Relaxed structures: F-43m GaAs(110) on Pnnm OsAs2(001)

3 cells of GaAs(110) on 2 of OsAs2(001), with [001] along [100]; the film is strained by +3.4% and −4.2% in the plane and +1.1% along its normal. The learned potential PET-MAD placed the film on the substrate, for up to three pairs of terminations. DFT then relaxed up to 6 Å on each side of the interface, with the rest of the substrate held and the rest of the film rigid, and the same atoms of each slab alone.

The interface (96 As, 36 Ga and 30 Os atoms), relaxed in r2SCAN+rVV10:
162
Lattice="5.4111 0 0 0 12.3933 0 0 0 60.48" pbc="T T F"
As 0.907 2.188 7.397
As 4.51 3.999 7.411
As 0.907 8.384 7.397
As 4.51 10.196 7.411
Os 0.001 0 7.557
Os 0.001 6.197 7.557
As 1.788 5.362 8.848
As 1.788 11.559 8.848
As 3.626 0.836 8.853
Os 2.705 3.098 8.91
As 3.626 7.033 8.853
Os 2.705 9.294 8.91
Os 5.41 0 10.434
As 0.922 2.268 10.422
As 4.488 3.93 10.424
Os 5.41 6.197 10.434
As 0.922 8.465 10.422
As 4.488 10.127 10.424
As 3.64 0.826 11.938
Os 2.706 3.098 11.933
As 1.774 5.372 11.937
As 3.64 7.022 11.938
Os 2.706 9.294 11.933
As 1.774 11.569 11.937
Os 0 0 13.466
As 0.923 2.269 13.466
As 4.488 3.927 13.466
Os 0 6.197 13.466
As 0.923 8.466 13.466
As 4.488 10.124 13.466
As 3.629 0.829 14.98
Os 2.706 3.098 14.98
As 1.782 5.368 14.98
As 3.629 7.026 14.98
Os 2.706 9.295 14.98
As 1.782 11.565 14.98
Os 0 0 16.494
As 0.923 2.269 16.494
As 4.488 3.927 16.494
Os 0 6.197 16.494
As 0.923 8.466 16.494
As 4.488 10.124 16.494
As 3.629 0.829 18.007
Os 2.706 3.098 18.007
As 1.782 5.368 18.007
As 3.629 7.026 18.007
Os 2.706 9.295 18.007
As 1.782 11.565 18.007
Os 0 0 19.521
As 0.923 2.269 19.521
As 4.488 3.927 19.521
Os 0 6.197 19.521
As 0.923 8.466 19.521
As 4.488 10.124 19.521
As 3.629 0.829 21.035
Os 2.706 3.098 21.035
As 1.782 5.368 21.035
As 3.629 7.026 21.035
Os 2.706 9.295 21.035
As 1.782 11.565 21.035
Os 0 0 22.549
As 0.923 2.269 22.549
As 4.488 3.927 22.549
Os 0 6.197 22.549
As 0.923 8.466 22.549
As 4.488 10.124 22.549
As 3.636 0.82 24.091
Os 2.711 3.095 24.06
As 1.784 5.373 24.073
As 3.626 7.026 24.072
Os 2.704 9.294 24.059
As 1.78 11.57 24.085
As 4.51 3.931 25.526
Os 0.008 0.001 25.593
As 0.926 2.259 25.567
Os 5.407 6.198 25.56
As 0.917 8.468 25.555
As 4.496 10.131 25.575
Os 2.704 3.098 27.016
Os 2.729 9.29 27.022
As 1.752 5.357 27.149
As 3.637 0.819 27.191
As 3.647 7.029 27.166
As 1.783 11.562 27.157
As 4.51 3.909 28.426
As 0.938 8.507 28.531
Os 5.388 6.168 28.606
Os 0.009 12.382 28.625
As 0.998 2.271 28.671
As 4.421 10.135 28.688
Ga 3.673 0.723 30.4
Ga 3.568 5.387 30.421
As 1.486 6.896 30.451
Ga 2.866 9.549 30.504
As 1.575 11.692 30.507
As 2.283 3 30.643
As 4.411 9.296 32.53
Ga 0.657 3.026 32.559
As 4.598 5.08 32.639
Ga 0.456 11.363 32.643
As 4.594 1.043 32.67
Ga 0.373 7.226 32.667
Ga 3.192 1.028 34.642
Ga 3.189 5.138 34.638
As 1.847 7.224 34.622
Ga 3.194 9.281 34.644
As 1.857 11.333 34.641
As 1.863 3.088 34.672
As 4.559 1.018 36.662
Ga 0.485 3.082 36.662
As 4.559 5.149 36.662
Ga 0.485 7.213 36.662
As 4.559 9.28 36.662
Ga 0.485 11.345 36.662
Ga 3.191 1.017 38.682
As 1.854 3.083 38.682
Ga 3.191 5.148 38.682
As 1.854 7.214 38.682
Ga 3.191 9.279 38.682
As 1.854 11.345 38.682
As 4.559 1.018 40.702
Ga 0.485 3.082 40.702
As 4.559 5.149 40.702
Ga 0.485 7.213 40.702
As 4.559 9.28 40.702
Ga 0.485 11.345 40.702
Ga 3.191 1.017 42.722
As 1.854 3.083 42.722
Ga 3.191 5.148 42.722
As 1.854 7.214 42.722
Ga 3.191 9.279 42.722
As 1.854 11.345 42.722
As 4.559 1.018 44.742
Ga 0.485 3.082 44.742
As 4.559 5.149 44.742
Ga 0.485 7.213 44.742
As 4.559 9.28 44.742
Ga 0.485 11.345 44.742
Ga 3.191 1.017 46.762
As 1.854 3.083 46.762
Ga 3.191 5.148 46.762
As 1.854 7.214 46.762
Ga 3.191 9.279 46.762
As 1.854 11.345 46.762
As 4.535 1.018 48.798
Ga 0.47 3.083 48.763
As 4.535 5.149 48.798
Ga 0.47 7.214 48.763
As 4.535 9.28 48.798
Ga 0.47 11.345 48.763
As 1.855 3.08 50.783
As 1.855 7.212 50.783
As 1.855 11.343 50.783
Ga 3.203 1.015 50.884
Ga 3.203 5.146 50.884
Ga 3.203 9.277 50.884
Ga 0.077 3.08 52.422
Ga 0.077 7.211 52.422
Ga 0.077 11.342 52.422
As 4.34 1.013 53.072
As 4.34 5.144 53.072
As 4.34 9.275 53.072

The strained slab of F-43m GaAs(110) alone (36 As and 36 Ga atoms), relaxed in r2SCAN+rVV10:
72
Lattice="5.4111 0 0 0 12.3933 0 0 0 35.84" pbc="T T F"
As 1.665 3.083 6.563
As 1.663 7.215 6.561
As 1.663 11.344 6.561
Ga 2.805 1.016 7.222
Ga 2.804 5.149 7.222
Ga 2.805 9.279 7.221
Ga 0.524 3.083 8.749
Ga 0.524 7.214 8.749
Ga 0.524 11.345 8.748
As 4.584 1.017 8.853
As 4.584 5.148 8.853
As 4.584 9.28 8.853
As 1.854 3.083 10.829
As 1.853 7.214 10.829
As 1.853 11.345 10.829
Ga 3.197 1.017 10.873
Ga 3.196 5.148 10.873
Ga 3.197 9.279 10.873
As 4.581 1.017 12.87
Ga 0.506 3.082 12.871
As 4.581 5.148 12.87
Ga 0.506 7.213 12.871
As 4.581 9.279 12.87
Ga 0.506 11.344 12.871
Ga 3.212 1.016 14.891
As 1.875 3.082 14.891
Ga 3.212 5.147 14.891
As 1.875 7.213 14.891
Ga 3.212 9.278 14.891
As 1.875 11.345 14.891
As 4.581 1.017 16.91
Ga 0.506 3.082 16.911
As 4.581 5.148 16.91
Ga 0.506 7.213 16.911
As 4.581 9.279 16.91
Ga 0.506 11.344 16.911
Ga 3.212 1.016 18.931
As 1.875 3.082 18.93
Ga 3.212 5.147 18.931
As 1.875 7.213 18.93
Ga 3.212 9.278 18.931
As 1.875 11.345 18.93
As 4.581 1.017 20.951
Ga 0.506 3.082 20.951
As 4.581 5.148 20.951
Ga 0.506 7.213 20.951
As 4.581 9.279 20.951
Ga 0.506 11.344 20.951
Ga 3.212 1.016 22.971
As 1.875 3.082 22.971
Ga 3.212 5.147 22.971
As 1.875 7.213 22.971
Ga 3.212 9.278 22.971
As 1.875 11.345 22.971
As 4.556 1.017 25.007
Ga 0.492 3.082 24.972
As 4.556 5.148 25.007
Ga 0.492 7.213 24.972
As 4.556 9.279 25.007
Ga 0.492 11.345 24.972
As 1.876 3.08 26.992
As 1.876 7.211 26.992
As 1.876 11.342 26.992
Ga 3.224 1.014 27.093
Ga 3.224 5.146 27.093
Ga 3.224 9.277 27.093
Ga 0.099 3.079 28.631
Ga 0.099 7.21 28.631
Ga 0.099 11.341 28.631
As 4.362 1.012 29.281
As 4.362 5.143 29.281
As 4.362 9.274 29.281
